Relaxed crystal structures

MnI2·2H2O (C2/m), relaxed in r2SCAN+U+rVV10:
{"group": "C2/m", "cell": {"a": 8.273, "b": 9.19, "c": 4.162, "beta": 98.49}, "sites": [["Mn", "2a", 0, 0, 0], ["O", "4g", 0, 0.2303, 0], ["H", "8j", 0.0743, 0.2931, 0.1411], ["I", "4i", 0.2522, 0, 0.5614]]}

MnCl2·2H2O (C2/m), relaxed in r2SCAN+U+rVV10:
{"group": "C2/m", "cell": {"a": 7.226, "b": 8.66, "c": 3.665, "beta": 97.47}, "sites": [["Mn", "2a", 0, 0, 0], ["O", "4g", 0, 0.2457, 0], ["H", "8j", 0.0827, 0.3127, 0.1606], ["Cl", "4i", 0.248, 0, 0.5516]]}

TlMnO2(OH)·H2O (C2), relaxed in r2SCAN+U+rVV10:
{"group": "C2", "cell": {"a": 9.237, "b": 5.532, "c": 8.164, "beta": 98.96}, "sites": [["Mn", "4c", 0.2543, 0.25, -0.0049], ["O", "4c", 0.3587, 0.5005, 0.1127], ["O", "4c", 0.1319, 0.4983, 0.8961], ["O", "4c", 0.1273, 0.2329, 0.1791], ["O", "4c", 0.1341, 0.7704, 0.1818], ["H", "4c", 0.0312, 0.3126, 0.1444], ["H", "4c", 0.0388, 0.6916, 0.1487], ["H", "4c", 0.1102, 0.0514, 0.187], ["Tl", "4c", 0.3064, 0.52, 0.3846]]}

TlMnO(OH)3 (P-1), relaxed in r2SCAN+U+rVV10:
{"group": "P-1", "cell": {"a": 4.998, "b": 5.704, "c": 8.411, "alpha": 71.87, "beta": 108.39, "gamma": 75.84}, "sites": [["Mn", "2i", -0.0056, 0.2464, -0.005], ["O", "2i", 0.2621, 0.8927, 0.1249], ["O", "2i", 0.2646, 0.3742, 0.1363], ["O", "2i", 0.8243, 0.2249, 0.1703], ["O", "2i", 0.858, 0.6779, 0.1916], ["H", "2i", 0.4674, 0.322, 0.1317], ["H", "2i", 0.642, 0.7868, 0.1504], ["H", "2i", 0.8524, 0.3726, 0.2034], ["Tl", "2i", 0.1983, 0.7853, 0.4238]]}

TlMnO(OH)3 (P1), relaxed in r2SCAN+U+rVV10:
{"group": "P1", "cell": {"a": 5.602, "b": 5.226, "c": 7.197, "alpha": 86.09, "beta": 70.56, "gamma": 99.53}, "sites": [["Mn", "1a", 0.0531, 0.2057, 0.9246], ["Mn", "1a", 1.3717, 1.2851, 0.1089], ["O", "1a", 0.1098, 0.451, 0.0918], ["O", "1a", 0.2776, 0.288, 0.3878], ["O", "1a", 0.6674, 0.1187, 0.0874], ["O", "1a", 1.0201, 0.9653, 0.7475], ["O", "1a", 1.0293, 0.4642, 0.7474], ["O", "1a", 0.6004, 0.6047, 0.0681], ["O", "1a", 0.4089, 0.2615, 0.8411], ["O", "1a", 1.0969, 0.9738, 0.1424], ["Tl", "1a", 0.7394, 0.4132, 0.4073], ["Tl", "1a", 0.5695, 0.8368, 0.7221], ["H", "1a", 0.1467, 0.8082, 0.1029], ["H", "1a", 0.6228, -0.0744, 0.1069], ["H", "1a", 1.0551, 0.7873, 0.7597], ["H", "1a", 0.7666, 0.5825, 0.9788], ["H", "1a", 1.1152, 0.4259, 0.6121], ["H", "1a", 0.1959, 1.1199, 0.471]]}

TlMnO(OH)3 (P-1), relaxed in r2SCAN+U+rVV10:
{"group": "P-1", "cell": {"a": 5.37, "b": 3.643, "c": 9.981, "alpha": 89.05, "beta": 80.14, "gamma": 70}, "sites": [["Mn", "2i", 0.0868, 0.9512, 0.1353], ["O", "2i", 0.09, 0.4521, 0.1455], ["O", "2i", 0.2435, 0.8875, 0.9423], ["O", "2i", 0.4321, 0.7736, 0.1893], ["O", "2i", 0.8864, 0.0594, 0.3164], ["Tl", "2i", 0.3081, 0.3049, 0.3798], ["H", "2i", 0.3544, 0.6164, 0.9082], ["H", "2i", 0.5481, 0.9093, 0.1371], ["H", "2i", 0.8297, 0.343, 0.3189]]}

TlMnO(OH)3 (C2), relaxed in r2SCAN+U+rVV10:
{"group": "C2", "cell": {"a": 9.148, "b": 3.673, "c": 11.204, "beta": 102.93}, "sites": [["Mn", "4c", 0.0379, 0, 0.135], ["O", "4c", 0.0405, 0.5005, 0.1442], ["O", "4c", 0.1403, 0.0034, -0.0006], ["O", "4c", 0.2201, -0.0054, 0.2559], ["O", "4c", 0.9241, -0.0045, 0.2577], ["Tl", "4c", 0.1081, 0.4777, 0.3849], ["H", "4c", 0.1996, 0.7794, -0.0005], ["H", "4c", 0.2902, 0.1911, 0.2432], ["H", "4c", 0.8465, 0.1912, 0.2442]]}

TlMnO(OH)3 (C2), relaxed in r2SCAN+rVV10:
{"group": "C2", "cell": {"a": 9.176, "b": 3.65, "c": 11.207, "beta": 102.92}, "sites": [["Mn", "4c", 0.0377, 0, 0.1346], ["O", "4c", 0.0398, 0.5003, 0.1424], ["O", "4c", 0.1399, 0.0032, -0.0007], ["O", "4c", 0.2193, -0.0059, 0.2556], ["O", "4c", 0.9245, -0.005, 0.2575], ["Tl", "4c", 0.1079, 0.4762, 0.3852], ["H", "4c", 0.1984, 0.777, -0.0006], ["H", "4c", 0.2897, 0.1909, 0.2434], ["H", "4c", 0.8468, 0.1909, 0.2444]]}

TlMnO(OH)3 (C2), relaxed in r2SCAN+U+rVV10:
{"group": "C2", "cell": {"a": 13.821, "b": 3.735, "c": 7.706, "beta": 98.33}, "sites": [["Mn", "4c", 0.3235, 0, 0.0787], ["O", "4c", 0.3037, 0.5013, 0.0631], ["O", "4c", 0.4383, -0.0093, 0.2343], ["O", "4c", 0.2573, 0.02, 0.2838], ["O", "4c", 0.3843, -0.0102, 0.874], ["Tl", "4c", 0.3791, 0.4803, 0.4502], ["H", "4c", 0.4977, -0.0166, 0.176], ["H", "4c", 0.2034, 0.1882, 0.2438], ["H", "4c", 0.3568, 0.2015, 0.8117]]}

MnGaO2(OH)·H2O (Pc), relaxed in r2SCAN+U+rVV10:
{"group": "Pc", "cell": {"a": 5.114, "b": 6.551, "c": 5.196, "beta": 87.44}, "sites": [["Mn", "2a", 0.169, 0.1381, 0.012], ["Ga", "2a", 0.7143, 0.8641, 1.1407], ["O", "2a", 0.3624, 0.869, 0.1533], ["O", "2a", 0.8697, 0.0756, 0.3238], ["O", "2a", 0.3063, 0.3756, 0.2589], ["O", "2a", 0.877, 0.642, 0.2959], ["H", "2a", 0.163, 0.475, 0.2778], ["H", "2a", 0.3121, 0.2989, 0.4269], ["H", "2a", 0.7567, 0.5721, 0.4149]]}

MnBr2·2H2O (C2/m), relaxed in r2SCAN+U+rVV10:
{"group": "C2/m", "cell": {"a": 7.64, "b": 8.841, "c": 3.859, "beta": 97.41}, "sites": [["Mn", "2a", 0, 0, 0], ["O", "4g", 0, 0.2399, 0], ["H", "8j", 0.0787, 0.3053, 0.1519], ["Br", "4i", 0.2507, 0, 0.5514]]}
